Relaxed surfaces of MgPd2PbTl2 (R3m)

Miller indices refer to the conventional cell with roughly a = 4.7 Å, c = 22.4 Å. A slab's termination, or an adsorbate's site, needn't be the most stable one. Unless it was free, the lattice is the bulk crystal's, which may come from another functional.

A (0001) slab (1 Mg, 1 Pb, 2 Pd and 2 Tl atoms), relaxed in RPBE with the first 3 atoms held:
6
Lattice="4.7344 0 0 -2.3672 4.1001 0 0 0 20.1726" pbc="T T F"
Pb 0 0 6.022
Pd 2.367 1.367 6.857
Mg 0 2.733 7.872
Tl 2.367 1.367 9.682
Pd 0 2.733 10.637
Tl 0 0 11.805

A (0001) slab with H added as an adsorbate (1 H, 3 Mg, 3 Pb, 6 Pd and 6 Tl atoms), relaxed in RPBE with the first 9 atoms held:
19
Lattice="0 8.2003 0 -7.1017 4.1001 0 0 0 20.1726" pbc="T T F"
Tl 0 0 5.873
Tl -2.367 4.1 5.873
Tl -4.734 8.2 5.873
Pd -4.734 2.733 7.04
Pd 0 2.733 7.04
Pd -2.367 6.834 7.04
Tl -2.367 1.367 8.004
Tl -4.734 5.467 8.004
Tl 0 5.467 8.004
Mg -4.734 2.737 9.822
Mg -0.059 2.766 9.837
Mg -2.392 6.846 9.806
Pd -4.737 5.494 10.802
Pd -7.063 9.524 10.797
Pd -2.38 9.57 10.845
H -3.45 2.535 11.429
Pb -7.1 12.286 11.545
Pb -4.764 8.151 11.754
Pb -2.337 4.398 11.987

A (0001) slab with H added as an adsorbate (1 H, 3 Mg, 3 Pb, 6 Pd and 6 Tl atoms), relaxed in RPBE with the first 9 atoms held:
19
Lattice="0 8.2003 0 -7.1017 4.1001 0 0 0 20.1726" pbc="T T F"
Tl 0 0 5.873
Tl -2.367 4.1 5.873
Tl -4.734 8.2 5.873
Pd -4.734 2.733 7.04
Pd 0 2.733 7.04
Pd -2.367 6.834 7.04
Tl -2.367 1.367 8.004
Tl -4.734 5.467 8.004
Tl 0 5.467 8.004
Mg -4.77 2.78 9.808
Mg -7.079 6.78 9.808
Mg -2.381 6.826 9.786
Pd -2.352 1.382 10.806
Pd -7.08 9.573 10.806
Pd -4.771 5.446 10.91
Pb -2.331 4.096 11.567
Pb -4.72 8.234 11.567
Pb -0.099 8.143 11.809
H -5.23 5.181 12.477

A (0001) slab with H added as an adsorbate (1 H, 3 Mg, 3 Pb, 6 Pd and 6 Tl atoms), relaxed in RPBE with the first 9 atoms held:
19
Lattice="0 8.2003 0 -7.1017 4.1001 0 0 0 20.1726" pbc="T T F"
Pb 0 0 6.022
Pb -2.367 4.1 6.022
Pb -4.734 8.2 6.022
Pd -2.367 1.367 6.857
Pd -4.734 5.467 6.857
Pd 0 5.467 6.857
Mg -4.734 2.733 7.872
Mg 0 2.733 7.872
Mg -2.367 6.834 7.872
Tl -2.319 1.389 9.663
Tl -4.745 5.473 9.675
Tl -7.097 9.514 9.663
Pd -2.352 6.843 10.643
Pd -4.735 10.916 10.643
Pd -7.093 6.829 10.864
Tl -2.4 4.119 11.845
Tl -4.634 8.233 11.921
Tl -7.08 12.197 11.921
H -6.737 6.623 12.465

A (0001) slab (3 Mg, 3 Pb, 6 Pd and 6 Tl atoms), relaxed in RPBE with the first 9 atoms held:
18
Lattice="0 8.2003 0 -7.1017 4.1001 0 0 0 20.1726" pbc="T T F"
Tl 0 0 5.873
Tl -2.367 4.1 5.873
Tl -4.734 8.2 5.873
Pd -4.734 2.733 7.04
Pd 0 2.733 7.04
Pd -2.367 6.834 7.04
Tl -2.367 1.367 8.004
Tl -4.734 5.467 8.004
Tl 0 5.467 8.004
Mg -4.732 2.741 9.812
Mg -0.002 2.743 9.812
Mg -2.369 6.84 9.811
Pd -2.368 1.378 10.797
Pd -4.735 5.476 10.797
Pd 0 5.476 10.797
Pb -0.001 0.009 11.598
Pb -2.367 4.112 11.609
Pb -4.734 8.21 11.604

A (0001) slab with CO added as an adsorbate (1 C, 3 Mg, 1 O, 3 Pb, 6 Pd and 6 Tl atoms), relaxed in RPBE with the first 9 atoms held:
20
Lattice="0 8.2003 0 -7.1017 4.1001 0 0 0 20.1726" pbc="T T F"
Pb 0 0 6.022
Pb -2.367 4.1 6.022
Pb -4.734 8.2 6.022
Pd -2.367 1.367 6.857
Pd -4.734 5.467 6.857
Pd 0 5.467 6.857
Mg -4.734 2.733 7.872
Mg 0 2.733 7.872
Mg -2.367 6.834 7.872
Tl -2.485 1.435 9.66
Tl -4.733 5.335 9.66
Tl -6.984 9.633 9.66
Pd -7.101 6.834 10.597
Pd -2.368 6.834 10.597
Pd -4.734 2.735 11.105
Tl -0.265 0.153 11.836
Tl -2.1 4.254 11.841
Tl -4.734 7.895 11.844
C -4.735 2.74 13.045
O -4.736 2.745 14.208

A (0001) slab with CO added as an adsorbate (1 C, 3 Mg, 1 O, 3 Pb, 6 Pd and 6 Tl atoms), relaxed in RPBE with the first 9 atoms held:
20
Lattice="0 8.2003 0 -7.1017 4.1001 0 0 0 20.1726" pbc="T T F"
Tl 0 0 5.873
Tl -2.367 4.1 5.873
Tl -4.734 8.2 5.873
Pd -4.734 2.733 7.04
Pd 0 2.733 7.04
Pd -2.367 6.834 7.04
Tl -2.367 1.367 8.004
Tl -4.734 5.467 8.004
Tl 0 5.467 8.004
Mg -4.734 2.832 9.79
Mg -7.012 6.782 9.79
Mg -2.453 6.784 9.79
Pd -7.101 9.567 10.78
Pd -2.367 9.566 10.78
Pd -4.735 5.467 11.074
Pb -2.211 4.01 11.616
Pb -0.152 8.113 11.61
Pb -4.734 8.375 11.609
C -4.733 5.466 13.03
O -4.73 5.463 14.192
